Relaxed point defects in IrNi2Re3 (Pmma)

Each is one defect in a periodic cell, named by the atoms that it adds and removes. Nearby atoms may have rearranged, and its site needn't be the most stable one. Unless it was free, the lattice is the bulk crystal's, which may come from another functional.

One Re vacancy (Ir12Ni24Re35), relaxed in r2SCAN:
71
Lattice="4.2824 -7.9222 -4.6627 4.2824 7.9222 -4.6627 4.2824 0 9.3254" pbc="T T T"
Ni 7.498 -2.66 -6.284
Ni 7.494 2.681 -6.281
Ir 7.484 0.022 -6.204
Re 5.363 -1.383 -5.453
Re 5.357 -3.956 -5.4
Re 5.369 1.397 -5.447
Re 5.355 3.969 -5.411
Re 7.5 -3.978 -3.923
Re 7.499 -1.382 -3.888
Re 7.518 1.358 -3.925
Re 7.513 3.924 -3.93
Ni 5.357 -2.681 -3.058
Ir 5.371 0.016 -3.1
Ir 9.632 -0.004 -3.108
Ni 5.378 2.651 -3.054
Ni 5.353 -5.256 -3.017
Ni 5.353 5.254 -3.047
Ni 7.491 -5.248 -1.623
Ni 3.195 -2.674 -1.616
Ni 7.508 -2.685 -1.626
Ir 3.227 -0.012 -1.566
Ir 7.479 -0.003 -1.552
Ir 11.777 0.014 -1.557
Ni 3.22 2.67 -1.622
Ni 7.492 2.669 -1.613
Ni 7.495 5.262 -1.619
Re 5.355 -1.478 -0.779
Re 1.072 -1.371 -0.754
Re 9.634 -1.377 -0.797
Re 1.074 1.405 -0.778
Re 5.348 1.407 -0.767
Re 9.638 1.397 -0.773
Re 5.355 6.608 -0.783
Re 5.355 -4.026 -0.743
Re 5.358 4.003 -0.746
Re 7.471 -6.561 0.733
Re 7.476 -3.995 0.728
Re 7.489 3.96 0.74
Re 3.217 -1.408 0.778
Re 7.5 -1.407 0.775
Re 11.768 -1.398 0.772
Re 3.184 1.373 0.803
Re 7.497 1.385 0.786
Re 11.805 1.379 0.804
Re 7.49 6.548 0.777
Ni 5.353 -5.268 1.635
Ni 5.355 -2.682 1.618
Ni 9.636 -2.671 1.62
Ir 1.07 -0.011 1.566
Ir 5.355 -0.006 1.553
Ir 9.638 -0.003 1.565
Ni 5.366 2.665 1.607
Ni 9.628 2.668 1.613
Ni 5.356 5.248 1.618
Ni 7.488 -5.251 3.047
Ni 7.492 -2.668 3.046
Ni 7.496 2.675 3.044
Ir 3.227 0.02 3.117
Ir 7.492 0 3.096
Ni 7.498 5.266 3.051
Re 5.351 -3.955 3.922
Re 5.344 -1.384 3.875
Re 5.34 1.397 3.873
Re 5.354 3.968 3.915
Re 7.496 -3.966 5.408
Re 7.495 -1.386 5.444
Re 7.497 1.387 5.443
Re 7.495 3.949 5.401
Ir 5.341 0.023 6.23
Ni 5.35 -2.658 6.28
Ni 5.33 2.653 6.266

One Ni vacancy (Ir12Ni23Re36), relaxed in r2SCAN:
71
Lattice="4.2824 -7.9222 -4.6627 4.2824 7.9222 -4.6627 4.2824 0 9.3254" pbc="T T T"
Ni 7.487 -2.662 -6.282
Ni 7.476 2.665 -6.279
Ir 7.504 0.01 -6.232
Re 5.354 -3.981 -5.37
Re 5.355 -1.391 -5.439
Re 5.35 1.384 -5.444
Re 5.354 3.962 -5.401
Re 7.464 -3.996 -3.907
Re 7.493 -1.391 -3.884
Re 7.498 1.393 -3.89
Re 7.496 3.961 -3.924
Ir 5.356 0.008 -3.098
Ir 9.635 0.011 -3.114
Ni 5.353 -2.641 -3.041
Ni 5.357 2.667 -3.039
Ni 5.352 5.243 -3.041
Ni 7.512 -5.258 -1.618
Ni 3.225 -2.676 -1.623
Ni 7.481 -2.673 -1.625
Ir 3.214 -0.01 -1.567
Ir 7.498 0.008 -1.569
Ir 11.77 -0.005 -1.569
Ni 3.213 2.667 -1.624
Ni 7.493 2.665 -1.611
Ni 7.497 5.256 -1.618
Re 5.352 -6.506 -0.827
Re 5.354 -3.976 -0.762
Re 1.071 -1.392 -0.781
Re 5.357 -1.389 -0.785
Re 9.631 -1.387 -0.788
Re 1.07 1.393 -0.783
Re 5.34 1.39 -0.772
Re 9.648 1.395 -0.774
Re 5.353 6.531 -0.782
Re 5.334 3.967 -0.726
Re 7.492 -3.961 0.735
Re 7.493 3.965 0.74
Re 7.489 -6.523 0.772
Re 3.216 -1.394 0.776
Re 7.497 -1.385 0.779
Re 11.77 -1.395 0.776
Re 3.181 1.422 0.789
Re 7.495 1.389 0.779
Re 11.809 1.424 0.789
Re 7.496 6.536 0.778
Ni 5.353 -5.248 1.631
Ni 5.359 -2.671 1.607
Ni 9.632 -2.672 1.634
Ir 1.07 -0.034 1.556
Ir 5.348 0.003 1.567
Ir 9.643 0.008 1.567
Ni 5.359 2.666 1.619
Ni 9.63 2.667 1.618
Ni 5.355 5.259 1.619
Ni 7.494 -5.253 3.038
Ni 7.498 -2.664 3.042
Ni 7.494 2.667 3.044
Ni 7.495 5.258 3.043
Ir 3.201 0.011 3.091
Ir 7.494 -0.006 3.092
Re 5.373 -3.954 3.936
Re 5.35 -1.389 3.881
Re 5.356 1.388 3.881
Re 5.355 3.966 3.924
Re 7.523 -3.996 5.418
Re 7.495 -1.39 5.445
Re 7.496 1.387 5.443
Re 7.492 3.962 5.402
Ir 5.351 0.008 6.233
Ni 5.352 -2.667 6.282
Ni 5.35 2.665 6.278

One Ir vacancy (Ir11Ni24Re36), relaxed in r2SCAN:
71
Lattice="4.2824 -7.9222 -4.6627 4.2824 7.9222 -4.6627 4.2824 0 9.3254" pbc="T T T"
Ni 7.518 -2.647 -6.295
Ir 7.503 0 -6.251
Ni 7.518 2.647 -6.295
Re 5.352 -3.957 -5.4
Re 5.361 -1.401 -5.445
Re 5.361 1.401 -5.445
Re 5.352 3.957 -5.4
Re 7.491 -3.973 -3.926
Re 7.502 -1.403 -3.891
Re 7.502 1.403 -3.891
Re 7.491 3.973 -3.926
Ir 5.361 0 -3.105
Ir 9.63 0 -3.102
Ni 5.352 -5.209 -3.031
Ni 5.355 -2.66 -3.045
Ni 5.355 2.66 -3.045
Ni 5.352 5.209 -3.031
Ni 7.472 -5.277 -1.634
Ni 3.199 -2.681 -1.619
Ni 7.499 -2.669 -1.615
Ir 3.229 0 -1.583
Ir 7.492 0 -1.56
Ir 11.762 0 -1.58
Ni 3.199 2.681 -1.619
Ni 7.499 2.669 -1.615
Ni 7.472 5.277 -1.634
Re 5.352 -6.569 -0.834
Re 5.326 -1.404 -0.765
Re 9.664 -1.398 -0.766
Re 5.326 1.404 -0.765
Re 9.664 1.398 -0.766
Re 5.352 6.569 -0.834
Re 5.361 -3.968 -0.744
Re 1.072 -1.355 -0.722
Re 1.072 1.355 -0.722
Re 5.361 3.968 -0.744
Re 7.499 -3.959 0.738
Re 7.499 3.959 0.738
Re 7.485 -6.536 0.766
Re 7.495 -1.392 0.778
Re 3.16 -1.331 0.783
Re 11.833 -1.325 0.788
Re 3.16 1.331 0.783
Re 11.833 1.325 0.788
Re 7.495 1.392 0.778
Re 7.485 6.536 0.766
Ni 5.355 -5.266 1.596
Ni 5.345 -2.666 1.615
Ni 9.646 -2.666 1.619
Ir 5.363 0 1.562
Ir 9.628 0 1.564
Ni 5.345 2.666 1.615
Ni 9.646 2.666 1.619
Ni 5.355 5.266 1.596
Ni 7.502 -5.25 3.04
Ni 7.492 -2.663 3.04
Ni 7.492 2.663 3.04
Ni 7.502 5.25 3.04
Ir 3.194 0 3.06
Ir 7.496 0 3.103
Re 5.349 -3.951 3.914
Re 5.345 -1.387 3.881
Re 5.345 1.387 3.881
Re 5.349 3.951 3.914
Re 7.49 -3.975 5.403
Re 7.494 -1.41 5.435
Re 7.494 1.41 5.435
Re 7.49 3.975 5.403
Ir 5.352 0 6.223
Ni 5.35 -2.656 6.299
Ni 5.35 2.656 6.299
